Relaxed structures: Pm-3m HoRh(110) on Fm-3m CdF2(111)

4 cells of HoRh(110) on 5 of CdF2(111), with [001] along [1-21]; the film is strained by −0.4% and −2.4% in the plane and +1.6% along its normal. The learned potential PET-MAD placed the film on the substrate, for up to three pairs of terminations. DFT then relaxed up to 6 Å on each side of the interface, with the rest of the substrate held and the rest of the film rigid, and the same atoms of each slab alone.

The interface (30 Cd, 60 F, 20 Ho and 20 Rh atoms), relaxed in r2SCAN+rVV10:
130
Lattice="0 6.5872 0 -9.5078 -3.2936 0 0 0 43.2" pbc="T T F"
F -9.506 -3.29 6.732
F -7.605 0.004 6.732
F -3.802 0.004 6.732
F -5.703 3.297 6.732
F -1.9 3.297 6.732
Cd -7.603 -2.194 7.51
Cd -9.504 1.1 7.51
Cd -5.701 1.1 7.51
Cd -1.898 1.1 7.51
Cd -3.8 4.394 7.51
F -9.506 -1.096 8.306
F -5.703 -1.096 8.306
F -7.604 2.197 8.306
F -3.801 2.197 8.306
F -1.899 5.491 8.306
F -7.605 -2.195 9.849
F -9.507 1.099 9.849
F -5.704 1.099 9.849
F -1.9 1.099 9.849
F -3.802 4.393 9.849
Cd -5.704 -1.098 10.612
Cd -7.606 2.196 10.612
Cd -3.803 2.196 10.612
Cd 0.001 2.196 10.612
Cd -1.901 5.489 10.612
F -7.607 0 11.395
F -3.803 0 11.395
F 0 0 11.395
F -5.705 3.293 11.395
F -1.902 3.293 11.395
F -5.705 -1.098 12.934
F -7.606 2.196 12.934
F -3.803 2.196 12.934
F 0 2.196 12.934
F -1.902 5.489 12.934
Cd -7.606 0 13.71
Cd -3.803 0 13.71
Cd 0 0 13.71
Cd -5.705 3.294 13.71
Cd -1.902 3.294 13.71
F -7.606 -2.196 14.486
F -5.705 1.098 14.486
F -1.902 1.098 14.486
F -3.803 4.391 14.486
F 0 4.391 14.486
F -7.606 0 16.039
F -3.803 0 16.039
F 0 0 16.039
F -5.705 3.294 16.039
F -1.902 3.294 16.039
Cd -7.606 -2.196 16.815
Cd -5.705 1.098 16.815
Cd -1.902 1.098 16.815
Cd -3.803 4.391 16.815
Cd 0 4.391 16.815
F -5.705 -1.098 17.592
F -7.606 2.196 17.592
F -3.803 2.196 17.592
F 0 2.196 17.592
F -1.902 5.489 17.592
F -5.617 1.035 19.147
F -3.837 4.431 19.105
F -9.472 1.282 19.226
F -7.686 -2.297 19.265
F -1.732 0.999 19.269
Cd -9.399 -0.968 19.897
Cd -7.483 2.138 19.938
Cd -3.738 2.057 19.86
Cd -1.965 5.472 19.887
Cd -5.745 -1.141 19.956
F -1.937 3.263 20.419
F -5.493 3.247 20.632
F -7.542 0.034 20.669
F -3.838 -0.15 20.867
F -1.02 5.433 21.99
F -0.083 2.043 22.144
F -7.62 2.839 22.073
F -3.571 1.997 22.343
F -6.028 -1.196 22.535
Cd -1.752 3.434 22.594
Cd -5.491 3.274 22.854
Cd -4.07 -0.024 23.136
F -3.588 4.463 23.278
F -5.887 1.282 23.773
Cd -8.092 -0.758 23.855
Cd -8.895 2.577 23.864
F -2.112 -0.122 24.557
F -1.737 2.933 24.705
F -5.223 3.209 25.207
F -5.114 -0.546 25.26
Ho -6.214 1.316 25.99
Ho -1.43 1.299 26.185
Ho -1.47 4.639 26.169
Ho -6.303 -1.966 26.509
Rh -8.526 -0.306 26.487
Rh -8.562 2.948 26.492
Rh -3.568 -0.362 26.904
Rh -3.598 2.997 26.877
Rh -6.339 -0.305 28.845
Ho -8.663 1.331 28.791
Rh -6.338 2.957 28.832
Rh -1.487 2.977 28.827
Ho -8.714 -1.96 28.856
Rh -1.489 -0.32 28.855
Ho -3.943 1.323 28.875
Ho -3.907 4.611 28.946
Ho -6.338 -1.968 31.258
Rh -8.715 -0.321 31.258
Rh -3.961 -0.321 31.258
Ho -6.338 1.326 31.258
Ho -1.584 1.326 31.258
Rh -8.715 2.973 31.258
Rh -3.961 2.973 31.258
Ho -1.584 4.62 31.258
Ho -8.714 -1.968 33.702
Ho -8.714 1.326 33.702
Ho -3.96 1.325 33.702
Ho -3.96 4.619 33.702
Rh -6.338 -0.321 33.789
Rh -1.585 -0.321 33.789
Rh -6.338 2.973 33.789
Rh -1.585 2.973 33.789
Rh -8.716 -0.321 35.96
Rh -3.962 -0.321 35.96
Rh -8.716 2.973 35.96
Rh -3.962 2.973 35.96
Ho -6.336 -1.967 36.228
Ho -6.336 1.327 36.228
Ho -1.582 1.327 36.228
Ho -1.582 4.621 36.228

The strained slab of Pm-3m HoRh(110) alone (20 Ho and 20 Rh atoms), relaxed in r2SCAN+rVV10:
40
Lattice="0 6.5872 0 -9.5078 -3.2936 0 0 0 23.04" pbc="T T F"
Ho -6.141 -2.013 6.645
Ho -6.141 1.28 6.645
Ho -1.387 1.28 6.645
Ho -1.387 4.574 6.645
Rh -8.519 -0.367 6.899
Rh -3.765 -0.367 6.899
Rh -8.519 2.927 6.899
Rh -3.765 2.927 6.899
Ho -8.518 -2.014 9.114
Rh -6.141 -0.367 9.058
Rh -1.387 -0.367 9.058
Ho -8.518 1.28 9.114
Ho -3.764 1.28 9.114
Rh -6.141 2.927 9.058
Rh -1.387 2.927 9.058
Ho -3.764 4.573 9.114
Ho -6.141 -2.014 11.518
Rh -8.518 -0.367 11.518
Rh -3.764 -0.367 11.518
Ho -6.141 1.28 11.518
Ho -1.387 1.28 11.518
Rh -8.518 2.927 11.518
Rh -3.764 2.927 11.518
Ho -1.387 4.574 11.518
Ho -8.518 -2.014 13.962
Rh -6.142 -0.367 14.05
Rh -1.388 -0.367 14.05
Ho -8.518 1.279 13.962
Ho -3.764 1.279 13.962
Rh -6.142 2.927 14.05
Rh -1.388 2.927 14.05
Ho -3.764 4.573 13.962
Rh -8.52 -0.367 16.221
Rh -3.766 -0.366 16.221
Rh -8.52 2.927 16.221
Rh -3.766 2.927 16.221
Ho -6.14 -2.013 16.488
Ho -6.14 1.281 16.488
Ho -1.386 1.281 16.488
Ho -1.386 4.575 16.488
